Relaxed crystal structures

KFeBr3 (Pnma), relaxed in r2SCAN:
{"group": "Pnma", "cell": {"a": 9.268, "b": 4.051, "c": 14.849}, "sites": [["K", "4c", 0.4413, 0.25, 0.8277], ["Fe", "4c", 0.1624, 0.25, 0.0512], ["Br", "4c", 0.273, 0.25, 0.2051], ["Br", "4c", 0.1764, 0.25, 0.4929], ["Br", "4c", 0.0218, 0.25, 0.9]]}

KRh2AsTe (P4/nmm), relaxed in r2SCAN:
{"group": "P4/nmm", "origin": 2, "cell": {"a": 4.039, "c": 14.301}, "sites": [["K", "2c", 0.25, 0.25, 0.232], ["Rh", "2a", 0.75, 0.25, 0], ["Rh", "2b", 0.75, 0.25, 0.5], ["As", "2c", 0.25, 0.25, 0.9048], ["Te", "2c", 0.25, 0.25, 0.6151]]}

K3Rh5Te10 (Cm), relaxed in r2SCAN:
{"group": "Cm", "cell": {"a": 6.837, "b": 19.55, "c": 8.694, "beta": 106.81}, "sites": [["Rh", "2a", 0, 0, 0], ["Rh", "4b", 0.0243, 0.1999, 0.022], ["Rh", "4b", 0.0093, 0.4, 0.0074], ["Te", "2a", 0.3939, 0, 0.1705], ["Te", "4b", 0.4203, 0.1988, 0.1881], ["Te", "4b", 0.4017, 0.4025, 0.1769], ["Te", "2a", 0.6025, 0, 0.8341], ["Te", "4b", 0.6325, 0.202, 0.8501], ["Te", "4b", 0.6145, 0.3982, 0.8414], ["K", "2a", 0.8171, 0, 0.5133], ["K", "4b", 0.7081, 0.3148, 0.51]]}

KRh2SbTe3 (Pm), relaxed in r2SCAN:
{"group": "Pm", "cell": {"a": 6.913, "b": 4.052, "c": 8.003, "beta": 104.2}, "sites": [["Rh", "1a", 0, 0, 0], ["Rh", "1b", 0.4866, 0.5, 0.0256], ["Te", "1a", 0.368, 0, 0.1966], ["Sb", "1b", 0.8741, 0.5, 0.1447], ["Te", "1a", 0.6027, 0, 0.8532], ["Te", "1b", 0.1141, 0.5, 0.8207], ["K", "1a", 0.8243, 0, 0.4977]]}

K3Rh5Te10 (C2/m), relaxed in r2SCAN:
{"group": "C2/m", "cell": {"a": 6.774, "b": 19.825, "c": 8.235, "beta": 90.35}, "sites": [["Rh", "2a", 0, 0, 0], ["Rh", "4g", 0, 0.2003, 0], ["Rh", "4g", 0, 0.4009, 0], ["Te", "4i", 0.3389, 0, 0.1718], ["Te", "8j", 0.337, 0.1993, 0.1701], ["Te", "8j", 0.3354, 0.4, 0.1684], ["K", "2c", 0, 0, 0.5], ["K", "4h", 0, 0.1991, 0.5]]}
